Relaxed structures: Al0.625Ga0.375Sb/Al0.5Ga0.5Sb on AlSb(001)

Each layer is strained to the substrate's lattice, and an alloy is one quasirandom cell.

A superlattice of the two layers (Al29Ga19Sb48), relaxed in r2SCAN:
96
Lattice="8.7186 0 0 0 8.7186 0 0 0 36.7303" pbc="T T T"
Ga 4.362 4.362 0.762
Al 8.716 4.361 0.762
Al 4.362 8.718 0.769
Al 8.716 8.717 0.765
Sb 6.54 0 2.307
Sb 2.189 4.362 2.293
Sb 6.53 4.36 2.296
Sb 2.179 8.716 2.304
Al 2.183 2.184 3.836
Al 6.535 2.184 3.837
Al 2.183 6.535 3.839
Al 6.535 6.535 3.837
Sb 4.361 2.18 5.377
Sb 8.717 2.189 5.367
Sb 4.362 6.539 5.378
Sb 8.716 6.53 5.369
Ga 4.364 0 6.899
Al 8.718 0 6.898
Ga 4.362 4.359 6.897
Ga 8.715 4.359 6.897
Sb 2.19 0 8.421
Sb 6.53 0 8.433
Sb 2.18 4.359 8.411
Sb 6.538 4.359 8.423
Al 2.183 2.184 9.948
Ga 6.533 2.184 9.949
Al 2.183 6.535 9.948
Ga 6.533 6.535 9.949
Sb 4.366 2.188 11.484
Sb 8.71 2.179 11.474
Sb 4.366 6.53 11.485
Sb 8.711 6.539 11.474
Al 4.366 0 13.016
Al 8.713 0 13.012
Ga 4.365 4.359 13.012
Al 8.712 4.359 13.009
Sb 2.179 0.001 14.548
Sb 2.187 4.358 14.538
Sb 6.53 4.359 14.547
Sb 6.54 0 14.558
Al 2.183 2.184 16.086
Al 6.535 2.184 16.088
Al 2.183 6.535 16.081
Al 6.535 6.534 16.086
Sb 4.361 2.18 17.63
Sb 8.717 2.189 17.62
Sb 0.001 6.53 17.615
Sb 4.358 6.539 17.625
Ga 4.361 4.363 19.149
Ga 8.717 4.363 19.147
Al -0.001 8.716 19.149
Ga 4.362 8.716 19.149
Sb 2.189 0 20.676
Sb 2.18 4.359 20.667
Sb 6.539 4.365 20.672
Sb 6.53 8.712 20.682
Al 2.184 2.183 22.206
Al 6.534 2.183 22.21
Al 2.184 6.535 22.202
Ga 6.534 6.534 22.202
Sb 0.001 2.179 23.74
Sb 4.369 6.531 23.738
Sb 8.709 6.54 23.728
Sb 4.359 2.189 23.75
Ga 4.365 4.365 25.272
Al 8.715 4.364 25.269
Al 4.364 8.715 25.276
Al 8.714 8.714 25.273
Sb 6.539 0 26.816
Sb 2.189 4.369 26.793
Sb 6.53 4.359 26.805
Sb 2.18 8.708 26.805
Al 2.183 2.184 28.328
Ga 6.534 2.185 28.332
Ga 2.184 6.533 28.329
Ga 6.535 6.534 28.33
Sb 0 6.53 29.842
Sb 4.368 2.18 29.862
Sb 8.709 2.19 29.852
Sb 4.36 6.538 29.852
Ga 4.364 4.364 31.374
Ga 8.714 4.364 31.372
Ga 4.365 8.714 31.375
Al 8.715 8.715 31.374
Sb 2.189 0 32.897
Sb 2.18 4.359 32.887
Sb 6.539 4.369 32.899
Sb 6.53 8.708 32.909
Al 2.184 2.184 34.426
Al 6.535 2.183 34.431
Al 2.183 6.535 34.425
Ga 6.535 6.534 34.432
Sb 0.001 2.179 35.96
Sb 4.358 2.188 35.97
Sb 4.365 6.531 35.964
Sb 8.713 6.539 35.955
